Relaxed structures: amorphous B49Si39Al12 oxynitride with 32% N

A learned potential made each cell by melting and quenching, and DFT then relaxed it at 0 K.

A cell of the glass, with its volume free (Al5B20N19O41Si16), relaxed in r2SCAN+rVV10:
101
Lattice="10.65 0 0 0 10.65 0 0 0 10.65" pbc="T T T"
O 5.45 2.798 0.1
O 9.004 8.555 0.128
O 9.936 5.449 0.318
Si 3.561 6.21 0.284
O 7.632 1.424 0.517
O 3.241 0.617 0.603
Al 1.925 1.74 0.552
Al 5.217 4.4 0.692
N 6.731 9.191 0.88
B 8.008 8.482 1.018
B 0.343 5.824 1.101
O 2.702 3.114 1.225
N 0.917 7.193 1.179
B 8.217 1.708 1.68
O 6.621 4.825 1.657
N 3.668 5.449 1.733
N 0.545 1.219 1.765
O 4.521 9.491 1.848
O 0.886 4.838 1.867
Si 4.027 0.388 1.951
O 8.673 3.094 2.002
B 5.782 9.017 1.971
B 0.272 10.614 2.038
O 8.258 7.748 2.141
Si 2.431 4.35 2.186
O 5.325 1.296 2.382
O 0.057 9.394 2.381
O 8.689 0.912 2.653
Si 0.912 7.978 2.713
Si 7.5 4.096 2.77
Al 10.037 2.131 2.9
N 6.135 8.326 3.196
O 3.036 0.483 3.251
B 7.533 8.002 3.304
O 2.258 8.623 3.381
B 5.943 1.769 3.503
O 6.56 2.979 3.526
O 2.409 3.909 3.736
N 0.312 6.89 3.851
N 8.29 4.935 4.007
Si 2.918 9.855 4.232
O 0.084 2.727 4.319
Al 9.224 6.513 4.291
O 8.215 7.908 4.437
B 5.398 8.368 4.43
O 5.994 1.012 4.654
Si 1.385 3.465 4.934
N 4.411 9.364 4.852
Si 1.214 6.442 5.218
O 2.822 6.667 5.365
O 1.99 10.318 5.484
O 0.894 4.898 5.605
Si 7.9 4.835 5.684
O 3.972 4.68 5.811
N 5.787 7.924 5.788
B 5.623 1.358 5.911
B 5.241 4.165 6.011
N 6.264 5.238 6.01
B 5.245 9.357 6.029
N 2.151 2.486 6.083
O 8.919 6.097 6.117
N 5.15 2.665 6.293
B 3.457 5.847 6.3
B 6.15 6.697 6.465
N 0.59 7.488 6.458
Si 1.954 0.87 6.608
O 8.25 3.582 6.631
N 5.626 10.63 6.797
B 1.477 8.266 7.017
Si 3.569 2.643 7.184
Al 9.74 6.982 7.419
O 0.645 0.447 7.456
O 3.289 1.015 7.57
N 3.549 6.118 7.702
O 2.481 8.706 7.685
O 6.533 6.862 7.795
O 9.324 8.493 8.12
B 5.73 0.072 8.154
Si 8.414 3.252 8.216
O 9.739 2.379 8.252
N 3.723 3.672 8.434
Si 3.389 7.584 8.527
B 6.111 7.9 8.547
O 4.802 8.361 8.608
O 7.129 2.392 8.703
B 4 4.978 8.658
O 10.3 5.975 8.698
Si 0.021 1.191 8.771
O 6.951 8.683 9.241
O 8.553 4.48 9.275
O 9.721 0.082 9.501
N 5.976 0.207 9.508
Si 9.788 9.121 9.503
B 9.612 5.306 9.638
O 1.146 1.798 9.692
O 0.709 8.732 9.829
N 4.659 5.506 9.919
Si 6.486 1.829 10.081
N 2.677 7.386 10.103
B 6.497 9.618 10.156
B 1.366 7.82 10.572

A cell of the glass, with its volume free (Al5B20N19O41Si16), relaxed in r2SCAN+rVV10:
101
Lattice="10.9526 0 0 0 10.9526 0 0 0 10.9526" pbc="T T T"
N 8.087 6.636 0.091
B 2.941 5.118 0.223
Si 3.603 0.264 0.35
O 0.351 9.65 0.273
B 9.93 9.78 0.273
O 4.919 1.198 0.53
O 10.063 2.187 0.694
O 1.787 5.075 0.83
O 7.772 3.533 0.915
N 10.815 7.068 0.869
Si 1.035 8.298 0.891
Si 0.141 5.377 1.039
O 7.854 0.863 1.235
Si 9.127 7.423 1.194
N 9.118 9.128 1.338
Si 8.626 2.289 1.447
O 2.896 0.011 1.772
B 5.421 1.453 1.755
O 5.581 2.771 2.135
O 1.809 8.662 2.289
N 10.624 5.027 2.645
O 5.551 0.435 2.667
N 8.708 6.734 2.748
B 8.886 9.589 2.681
O 8.799 2.415 3.047
Si 2.284 10.078 2.991
B 9.397 5.546 3.185
O 9.689 10.565 3.205
O 7.925 8.948 3.439
B 7.798 7.574 3.548
Si 5.206 3.379 3.562
O 1.02 10.768 3.689
O 4.074 4.432 3.915
Si 4.799 0.384 4.098
O 6.674 3.959 4.139
N 3.631 10.071 4.136
B 10.708 10.372 4.116
O 4.213 2.007 4.151
Si 8.283 3.275 4.259
Al 0.289 4.841 4.373
N 9.032 4.813 4.5
N 6.841 7.049 4.459
Al 3.003 3.357 4.831
N 1.211 3.407 4.863
B 3.667 8.8 4.878
O 1.006 6.288 5.058
O 2.462 8.172 5.063
Al 7.378 5.499 5.168
O 5.939 0.407 5.252
B 6.159 7.988 5.329
O 4.815 8.205 5.258
N 10.516 9.784 5.375
O 7.962 2.27 5.475
B 2.069 6.926 5.572
Si 6.609 1.621 6.117
O 5.464 2.767 6.311
B 1.401 3.135 6.272
O 6.842 8.589 6.329
O 2.817 6.383 6.613
B 10.482 9.643 6.632
N 2.822 3.123 6.656
O 7.226 5.306 6.863
O 0.28 2.904 7.059
Si 4.227 2.605 7.414
O 6.991 1.138 7.563
B 3.635 6.584 7.676
O 4.055 1.018 7.757
Si 7.073 8.773 7.896
O 4.629 5.701 7.985
N 10.609 9.634 8.028
O 1.064 0.7 8.148
N 9.399 1.013 8.122
B 7.114 5.865 8.058
O 8.232 9.82 8.079
Si 10.798 1.904 8.23
B 0.873 10.264 8.295
B 8.015 1.286 8.43
O 3.498 7.668 8.508
N 7.319 7.217 8.552
O 5.708 9.331 8.61
O 2.119 9.784 8.673
B 9.389 10.42 8.653
Al 2.779 0.596 8.762
O 4.79 3.297 8.783
Si 5.066 4.803 9.315
N 6.845 5.166 9.429
O 0.172 2.659 9.609
Si 3.022 8.686 9.612
O 7.587 1.443 9.729
B 7.372 6.609 9.854
B 5.496 9.77 9.878
N 9.242 10.396 10.179
N 4.104 9.817 10.336
O 2.588 1.075 10.373
N 4.111 5.169 10.638
Si 7.785 0.164 10.719
B 10.47 3.118 10.713
O 2.17 7.922 10.726
O 6.514 10.111 10.711
N 10.158 4.529 10.841
Al 8.286 4.788 10.833

A cell of the glass, with its volume free (Al5B21N20O41Si16), relaxed in r2SCAN+rVV10:
103
Lattice="10.7621 0 0 0 10.7621 0 0 0 10.7621" pbc="T T T"
N 1.402 3.184 0.53
O 5.842 1.094 0.56
O 8.264 4.875 0.743
O 5.925 4.506 0.793
O 4.028 6.702 0.782
O 0.245 0.604 1.029
B 3.448 5.452 1.007
O 9.527 9.503 1.103
Si 0.415 2.154 1.504
B 1.556 4.319 1.501
B 7.1 4.64 1.452
O 9.652 2.783 1.613
Si 9.511 4.407 1.681
B 10.241 10.474 1.73
N 0.355 5.003 1.79
Si 6.043 0.772 2.069
N 2.781 4.828 2.159
O 7.597 0.383 2.417
Al 8.439 9.474 2.444
O 5.24 10.24 2.641
O 2.841 0.213 2.783
O 5.543 2.07 2.943
N 7.121 4.444 2.883
B 2.05 1.214 2.994
N 1.203 2.195 3.016
N 9.371 5.187 3.229
B 0.026 5.372 3.169
N 9.903 10.568 3.248
O 7.571 8.31 3.347
Si 3.958 10.05 3.571
Si 6.317 3.221 3.741
O 3.6 8.499 3.685
B 8.111 5.058 3.826
Si 2.598 4.997 3.902
O 0.142 8.306 3.909
Al 8.399 0.68 4.101
N 0.971 5.642 4.198
O 3.711 6.074 4.393
O 7.565 2.343 4.477
B 7.045 8.931 4.462
Si 0.009 9.818 4.55
O 7.349 10.196 4.805
N 5.469 4.058 4.919
N 2.968 3.672 5.049
Si 0.538 7.12 4.969
Si 3.433 7.533 4.994
O 1.443 10.513 5.01
O 4.038 10.573 5.107
N 7.719 5.285 5.198
O 6.126 8.211 5.216
B 6.296 5.085 5.49
O 1.925 7.674 5.511
N 9.184 1.26 5.691
B 4.273 3.788 5.681
B 8.28 2.307 5.762
B 2.191 2.81 5.94
Si 2.694 0.017 6.045
O 10.145 7.249 6.112
N 9.956 9.724 6.084
O 2.776 1.609 6.341
B 5.411 8.495 6.332
N 4.145 7.909 6.497
O 1.082 3.135 6.606
O 5.795 5.728 6.581
B 9.532 0.261 6.656
O 7.98 3.199 6.734
Si 8.466 4.78 6.693
B 9.698 8.445 6.701
O 10.064 4.766 6.909
N 4.481 3.765 7.167
O 5.873 9.264 7.412
O 2.727 9.907 7.407
B 5.262 4.927 7.579
Si 0.184 3.737 7.783
O 8.923 8.372 7.818
Si 3.105 8.325 7.875
O 9.43 0.49 7.999
N 5.25 0.997 7.991
O 7.958 5.447 8.035
O 1.742 7.482 7.971
B 5.741 10.477 8.122
Si 4.355 2.386 8.221
B 9.13 1.66 8.688
O 10.105 2.688 8.654
B 7.001 6.054 8.816
O 2.854 2.453 8.941
O 1.163 4.583 8.894
N 5.692 5.369 8.887
B 8.805 7.525 8.907
Al 0.865 6.701 9.23
Al 5.907 8.414 9.249
O 8.013 1.792 9.413
O 9.92 6.924 9.421
N 7.366 7.306 9.371
N 4.041 8.074 9.365
O 6.313 10.167 9.389
O 5.328 2.889 9.535
Al 6.38 1.274 9.696
Si 2.247 3.62 9.907
Si 5.141 4.406 10.161
B 3.345 7.312 10.433
N 3.493 4.6 10.516
O 2.001 7.018 10.493

A cell of the glass, with its volume free (Al5B20N19O41Si16), relaxed in r2SCAN+rVV10:
101
Lattice="10.9877 0 0 0 10.9877 0 0 0 10.9877" pbc="T T T"
O 10.468 4.166 0.046
Si 10.089 6.977 0.025
Si 8.597 9.656 0.097
N 4.591 10.101 0.149
O 6.78 0.773 0.169
O 4.112 7.657 0.151
Si 10.067 1.142 0.415
Si 5.073 3.654 0.735
B 4.592 8.775 0.739
O 8.901 2.307 0.843
N 5.676 5.216 1.034
Si 9.394 3.858 1.252
O 3.503 3.087 1.373
O 8.023 4.704 1.364
Al 7.272 1.643 1.528
O 9.925 6.573 1.569
O 6.034 2.804 1.706
O 8.287 9.976 1.662
O 10.805 0.707 1.754
O 5.27 8.535 1.947
B 6.774 4.902 1.989
N 10.157 4.134 2.729
B 7.983 9.47 2.888
O 8 1.446 3.044
Si 3.147 3.169 3.001
Si 9.922 5.858 3.037
B 0.11 0.349 3.051
O 1.621 3.667 3.09
B 0.538 4.456 3.154
O 4.11 10.403 3.341
O 1.407 10.932 3.26
O 8.846 8.568 3.437
Si 5.301 9.309 3.364
O 4.25 4.226 3.486
N 6.672 4.818 3.479
O 6.818 9.87 3.514
O 0.505 5.778 3.613
O 3.21 1.768 3.772
Si 2.835 0.198 3.984
B 8.895 1.335 4.005
N 10.068 0.459 4.06
B 5.504 4.119 4.051
N 8.679 6.258 4.119
B 7.717 5.145 4.458
B 8.6 7.695 4.498
O 5.07 8.292 4.601
O 8.652 1.959 5.222
O 5.581 3.356 5.179
B 10.042 10.726 5.323
O 0.177 10.042 5.637
N 2.675 10.589 5.591
O 7.769 4.502 5.681
N 8.342 8.21 5.781
O 3.841 6.384 6.015
Si 4.781 7.688 6.066
O 5.037 0.023 6.217
B 8.156 1.084 6.181
B 1.421 10.106 6.195
N 8.797 10.739 6.207
B 3.926 10.21 6.272
Si 6.71 3.403 6.37
O 6.236 6.999 6.593
B 8.283 9.419 6.65
N 7.054 1.718 6.886
B 7.627 7.582 6.877
N 4.033 8.938 7.005
Al 2.875 5.856 7.314
Si 5.638 0.912 7.457
O 1.485 9.643 7.458
O 8.249 6.345 7.624
O 4.521 2.046 7.739
N 6.097 4.191 7.79
N 7.589 8.752 7.81
Al 6.548 5.899 8.047
O 10.441 7.096 8.097
Si 2.728 8.849 8.146
N 3.29 4.362 8.184
O 1.05 5.084 8.262
N 2.279 7.251 8.298
Si 4.708 3.479 8.505
B 9.262 6.58 8.549
O 5.731 0.043 8.816
Si 0.84 6.635 8.841
B 2.05 4.257 8.887
B 7.001 8.397 9.119
N 6.312 7.114 9.375
O 2.857 9.622 9.533
O 9.087 6.269 9.883
N 1.727 3.549 10.05
N 4.679 3.177 10.176
N 7.163 9.306 10.277
O 0.604 6.748 10.445
B 3.394 10.521 10.402
Si 6.036 10.605 10.364
O 0.078 1.944 10.46
B 0.404 3.275 10.487
O 9.372 0.002 10.559
O 2.855 0.753 10.57
Al 3.042 2.432 10.671
Al 5.461 6.627 10.895
O 9.726 8.53 10.931

A cell of the glass, with its volume free (Al5B20N19O41Si16), relaxed in r2SCAN+rVV10:
101
Lattice="10.9465 0 0 0 10.9465 0 0 0 10.9465" pbc="T T T"
B 8.417 0.137 0.14
B 10.048 6.884 0.302
N 8.818 9.762 0.267
B 5.968 5.601 0.357
O 10.515 5.629 0.587
B 5.997 7.929 0.749
O 8.107 0.933 1.226
Si 8.528 2.494 1.233
O 10.102 2.592 1.29
Si 0.744 2.853 1.258
O 9.926 7.692 1.386
O 6.636 5.604 1.513
N 6.181 8.738 1.71
Si 9.41 9.184 1.726
B 10.719 5.165 1.888
N 1.356 1.458 2.06
O 0.816 4.279 2.062
O 10.697 10.042 2.243
O 7.677 3.211 2.453
O 3.842 0.105 2.786
B 6.9 9.267 2.809
Si 0.189 0.475 2.925
O 5.956 1.57 2.884
O 9.804 5.436 2.889
O 8.294 9.142 2.902
Al 7.157 4.95 3
Si 2.581 1.051 3.157
B 6.461 2.757 3.211
O 9.977 1.279 3.603
Si 5.231 0.333 3.667
B 9.297 6.21 3.948
N 6.301 10.007 3.906
O 3.086 2.353 3.994
N 6.036 3.853 3.965
O 1.452 0.126 4.063
N 7.901 6.026 4.243
O 10.105 7.071 4.627
B 4.017 2.245 5.001
O 1.775 6.394 5.033
B 7.237 10.374 5.025
O 7.761 0.649 5.126
N 4.678 0.942 5.198
Al 9.421 1.137 5.241
B 5.365 4.28 5.151
B 2.485 7.599 5.174
N 1.493 8.658 5.24
B 7.162 6.262 5.443
Si 0.456 7.269 5.541
O 3.815 7.586 5.505
N 5.778 5.627 5.711
N 4.336 3.427 5.774
Si 1.289 10.293 5.767
O 9.501 2.75 5.885
O 7.498 9.414 5.958
N 10.546 10.775 5.979
B 4.065 0.01 6.107
O 2.707 0.036 6.274
Si 4.518 6.493 6.514
N 7.734 6.939 6.632
O 4.84 10.017 6.786
O 0.188 7.072 7.106
Si 7.989 8.545 7.189
B 10.483 10 7.177
Si 9.345 3.384 7.323
Si 3.693 3.759 7.338
O 8.833 4.919 7.338
N 3.369 5.44 7.257
O 0.921 9.823 7.533
B 7.879 5.839 7.588
B 4.487 9.181 7.772
N 4.853 7.595 7.927
N 9.536 9.143 7.88
O 8.181 2.584 8.12
N 2.313 3.008 8.116
O 10.775 3.28 8.099
B 1.069 3.81 8.18
B 2.375 5.83 8.206
O 4.947 3.579 8.341
O 1.233 5.141 8.479
Al 10.931 7.873 8.632
O 7.016 5.81 8.67
B 3.534 7.847 8.725
N 7.231 8.569 8.761
N 3.499 9.248 8.786
O 2.541 6.97 8.961
Si 6.259 7.238 9.036
Al 1.814 9.985 9.113
O 1.933 0.66 9.602
Si 7.741 2.135 9.57
Al 8.793 8.924 9.642
Si 2.313 2.189 9.681
O 8.397 0.667 9.808
O 6.168 1.977 9.847
O 0.781 8.825 9.838
Si 5.08 3.163 9.886
O 9.689 7.279 9.94
O 3.736 2.466 10.418
O 1.261 2.965 10.677
O 8.188 3.179 10.746
N 5.787 6.971 10.682
O 5.425 4.474 10.759

A cell of the glass, with its volume free (Al5B20N19O41Si16), relaxed in r2SCAN+rVV10:
101
Lattice="10.8697 0 0 0 10.8697 0 0 0 10.8697" pbc="T T T"
Si 8.573 4.175 0.119
N 4.664 1.159 0.382
N 9.041 7.381 0.45
N 0.693 7.967 0.407
O 10.093 3.902 0.47
B 6.568 3.683 0.81
O 5.26 3.638 1.196
N 7.425 4.799 1.22
O 6.402 10.295 1.264
O 0.328 1.308 1.461
B 3.955 1.09 1.583
N 2.694 1.895 1.601
B 1.534 0.94 1.847
B 0.981 7.667 1.783
Al 10.547 2.902 1.865
Si 9.1 7.599 2.149
B 4.82 4.501 2.168
B 7.042 5.68 2.258
O 2.285 7.678 2.268
O 9.001 2.58 2.535
N 10.743 7.289 2.624
O 1.835 10.652 2.559
Si 5.945 -0.001 2.727
N 4.236 0.175 2.691
O 3.559 4.322 2.669
N 5.665 5.518 2.721
O 8.827 9.097 2.773
Si 2.539 3.076 2.92
N 7.947 6.6 2.945
O 6.599 1.491 3.019
N 0.93 3.566 3.097
B 3.062 10.362 3.133
Si 8.091 1.872 3.593
B 0.238 6.616 3.835
Si 2.631 7.705 3.857
O 6.549 9.891 3.851
O 10.597 5.396 4.145
Si 8.177 9.828 4.066
O 8.709 0.493 4.192
N 3.065 9.332 4.216
B 0.682 4.391 4.262
Si 5.245 6.036 4.291
O 3.799 6.709 4.343
B 7.632 6.784 4.345
O 2.985 2.43 4.383
O 1.29 7.127 4.603
O 7.962 2.993 4.809
O 6.365 7.126 4.751
N 5.628 4.686 5.308
O 8.482 6.335 5.336
O 8.433 9.021 5.415
N 1.471 4.386 5.497
B 2.997 9.854 5.494
Si 2.525 3.071 5.82
Si 7.08 3.867 5.761
B 5.049 3.806 6.293
B 1.522 5.534 6.414
O 3.806 3.612 6.655
B 8.234 6.132 6.65
N 2.892 10.356 6.658
O 6.129 3.037 6.831
O 2.753 6.024 6.82
O 1.965 2.034 6.882
O 7.874 4.796 6.953
O 0.372 6.041 7.046
Al 8.296 8.865 7.099
O 10.597 8.648 7.376
Si 2.102 0.603 7.634
O 8.243 7.1 7.611
O 0.484 0.32 7.656
O 4.492 7.814 7.912
O 6.665 9.499 7.938
Si 0.362 7.312 8.054
Si 3.228 6.82 8.166
Si 10.488 10.057 8.326
N 8.833 10.19 8.26
O 8.006 2.452 8.57
Al 7.181 4.003 8.56
O 1.863 7.636 8.573
B 7.533 10.48 8.682
O 5.61 4.588 8.947
Si 5.562 8.587 8.88
N 2.828 0.599 9.191
B 4.298 4.587 9.316
O 3.608 5.803 9.331
O 10.23 7.062 9.354
O 8.298 5.083 9.583
N 7.023 0.508 9.681
B 7.494 1.89 9.7
O 3.571 3.512 9.667
Al 8.175 6.877 9.711
O 6.598 7.625 9.66
O 0.286 9.704 9.747
N 4.775 9.767 9.809
B 3.347 10.235 9.812
Al 3.352 1.975 10.29
B 1.232 9.068 10.522
O 2.535 9.45 10.609
B 10.313 7.498 10.73
Si 5.755 10.849 10.732
N 7.374 2.874 10.792
